Relaxed structures: Fm-3m Al(111) on P63/mmc V2AlC(0001)

7 cells of Al(111) on 7 of V2AlC(0001), with [1-32] along [5-4-10]; the film is strained by +2.4% and +2.4% in the plane and −1.7% along its normal. The learned potential PET-MAD placed the film on the substrate, for up to three pairs of terminations. DFT then relaxed up to 6 Å on each side of the interface, with the rest of the substrate held and the rest of the film rigid, and the same atoms of each slab alone.

The interface (Al56C14V28), relaxed in r2SCAN+rVV10:
98
Lattice="-1.4399 7.4818 0 -5.7595 -4.9878 0 0 0 38.4" pbc="T T F"
Al -5.758 -3.321 6.923
Al -4.318 -0.827 6.923
Al -1.438 -0.827 6.923
Al -5.758 1.667 6.923
Al -2.878 1.667 6.923
Al -4.318 4.161 6.923
Al -1.438 4.161 6.923
V -5.759 -1.661 9.127
V -2.879 -1.661 9.127
V -4.319 0.833 9.127
V -1.439 0.833 9.127
V -5.759 3.327 9.127
V -2.879 3.327 9.127
V -1.439 5.821 9.127
C -5.759 -4.984 10.251
C -4.319 -2.49 10.251
C -5.759 0.004 10.251
C -2.88 0.003 10.251
C -4.319 2.497 10.251
C -1.44 2.497 10.251
C -2.88 4.991 10.251
V -5.759 -3.323 11.383
V -4.319 -0.829 11.383
V -1.439 -0.829 11.383
V -5.759 1.665 11.383
V -2.879 1.665 11.383
V -4.319 4.159 11.383
V -1.439 4.159 11.383
Al -5.76 -1.663 13.531
Al -2.88 -1.663 13.531
Al -4.32 0.831 13.531
Al -1.44 0.831 13.531
Al -5.76 3.325 13.531
Al -2.88 3.325 13.531
Al -1.44 5.819 13.531
V -5.758 -3.327 15.679
V -4.319 -0.832 15.683
V -1.44 -0.831 15.683
V -5.759 1.663 15.681
V -2.882 1.662 15.679
V -4.319 4.157 15.683
V -1.44 4.159 15.68
C -5.758 -4.984 16.81
C -4.317 -2.495 16.809
C -5.76 0.001 16.811
C -2.882 0.001 16.81
C -4.317 2.495 16.811
C -1.44 2.496 16.802
C -2.877 4.992 16.811
V -5.758 -1.665 17.924
V -2.879 -1.659 17.941
V -4.32 0.834 17.935
V -1.443 0.836 17.926
V -5.757 3.326 17.935
V -2.876 3.331 17.928
V -1.437 5.826 17.935
Al -5.78 -3.378 20.024
Al -2.905 1.706 20.03
Al -1.38 4.162 20.026
Al -4.333 -0.853 20.065
Al -1.443 -0.807 20.067
Al -5.753 1.661 20.097
Al -4.303 4.146 20.066
Al -2.863 -1.686 22.406
Al -5.513 -2.717 22.538
Al -5.162 0.095 22.461
Al -2.42 1.126 22.535
Al -4.693 2.91 22.462
Al -2.086 3.984 22.538
Al -1.617 6.891 22.465
Al -4.509 -1.452 24.764
Al -1.835 -0.383 24.764
Al -6.772 0.329 24.764
Al -4.098 1.398 24.764
Al -1.424 2.467 24.764
Al -6.361 3.18 24.764
Al -3.686 4.249 24.764
Al -3.892 -2.996 27.021
Al -6.155 -1.214 27.021
Al -3.481 -0.146 27.021
Al -0.807 0.923 27.021
Al -5.743 1.636 27.021
Al -3.069 2.705 27.021
Al -2.658 5.555 27.021
Al -5.533 -2.757 29.274
Al -2.859 -1.688 29.274
Al -5.121 0.093 29.274
Al -2.447 1.162 29.274
Al -4.71 2.944 29.274
Al -2.036 4.012 29.274
Al -1.625 6.862 29.274
Al -4.499 -1.455 31.56
Al -1.825 -0.386 31.56
Al -6.762 0.327 31.56
Al -4.088 1.395 31.56
Al -1.414 2.464 31.56
Al -6.351 3.177 31.56
Al -3.676 4.246 31.56

The strained slab of Fm-3m Al(111) alone (Al42), relaxed in r2SCAN+rVV10:
42
Lattice="-1.4399 7.4818 0 -5.7595 -4.9878 0 0 0 25.6" pbc="T T F"
Al -3.873 -2.971 7.076
Al -6.135 -1.19 7.076
Al -3.461 -0.121 7.076
Al -0.787 0.948 7.076
Al -5.724 1.661 7.076
Al -3.05 2.729 7.076
Al -2.639 5.58 7.076
Al -5.532 -2.748 9.385
Al -2.858 -1.679 9.385
Al -5.121 0.102 9.385
Al -2.447 1.171 9.385
Al -4.709 2.952 9.385
Al -2.035 4.021 9.385
Al -1.624 6.871 9.385
Al -4.505 -1.449 11.671
Al -1.831 -0.38 11.671
Al -6.767 0.333 11.671
Al -4.093 1.401 11.671
Al -1.419 2.47 11.671
Al -6.356 3.183 11.671
Al -3.682 4.252 11.671
Al -3.888 -2.993 13.928
Al -6.15 -1.211 13.928
Al -3.476 -0.143 13.928
Al -0.802 0.926 13.928
Al -5.739 1.639 13.928
Al -3.065 2.708 13.928
Al -2.654 5.558 13.928
Al -5.528 -2.754 16.182
Al -2.854 -1.685 16.182
Al -5.117 0.096 16.182
Al -2.443 1.165 16.182
Al -4.706 2.947 16.182
Al -2.032 4.015 16.182
Al -1.62 6.866 16.182
Al -4.495 -1.452 18.467
Al -1.821 -0.383 18.467
Al -6.758 0.329 18.467
Al -4.083 1.398 18.467
Al -1.409 2.467 18.467
Al -6.346 3.18 18.467
Al -3.672 4.248 18.467
